Relaxed surfaces of CsScP2S6 (P312)

Miller indices refer to the conventional cell with roughly a = 6.3 Å, c = 8.4 Å. A slab's termination, or an adsorbate's site, needn't be the most stable one. Unless it was free, the lattice is the bulk crystal's, which may come from another functional.

A (0001) slab (4 Cs, 8 P, 24 S and 4 Sc atoms), relaxed in r2SCAN+rVV10:
40
Lattice="6.3008 0 0 0 10.9133 0 0 0 33.2206" pbc="T T F"
Cs 0.022 7.289 8.526
S 0.802 1.791 10.747
S 4.35 3.915 10.66
S 1.218 5.147 10.74
S 3.794 7.269 10.684
S 4.37 10.688 10.708
S 1.182 9.381 10.789
P 6.287 0.036 11.305
P 3.157 5.421 11.273
Sc 6.282 3.596 12.383
Sc 3.166 9.132 12.4
P 6.296 0.005 13.516
P 3.154 5.452 13.488
S 5.081 5.183 14.046
S 2.427 7.262 14.035
S 5.571 1.807 14.101
S 1.949 3.923 14.051
S 5.099 9.38 14.081
S 1.923 10.639 14.085
Cs 3.119 1.819 16.623
Cs 0.032 7.276 16.597
S 4.352 3.923 19.14
S 1.227 5.182 19.135
S 3.88 7.263 19.12
S 0.724 1.805 19.186
S 1.202 9.379 19.169
S 4.37 10.64 19.175
P 3.155 5.461 19.704
P 6.298 10.908 19.733
Sc 6.285 3.675 20.821
Sc 3.169 9.053 20.838
P 3.165 5.492 21.916
P 6.294 10.877 21.947
S 1.969 3.925 22.432
S 5.657 1.813 22.537
S 5.081 5.232 22.513
S 2.348 7.248 22.474
S 1.933 10.603 22.48
S 5.101 9.372 22.561
Cs 3.129 1.832 24.695

A (0001) slab (2 Cs, 4 P, 12 S and 2 Sc atoms), relaxed in r2SCAN+rVV10 with the first 6 atoms held:
20
Lattice="6.3008 0 0 -3.1504 5.4567 0 0 0 30.6828" pbc="T T F"
Cs 3.15 1.819 14.073
S 0.727 1.806 16.61
S -1.95 3.924 16.61
S 1.223 5.183 16.61
P 0 0 17.176
Sc 0 3.638 18.283
S 0.871 1.747 8.628
S -2.073 3.829 8.628
S 1.202 5.337 8.628
P 0 0 9.161
Sc 0 3.638 10.143
P 0 0 11.379
S -0.568 1.854 11.973
S 1.829 4.038 11.973
S -1.261 5.021 11.973
P 0 0 19.405
S -0.63 1.827 20.031
S 1.883 3.997 20.031
S -1.253 5.089 20.031
Cs 3.15 1.819 22.219
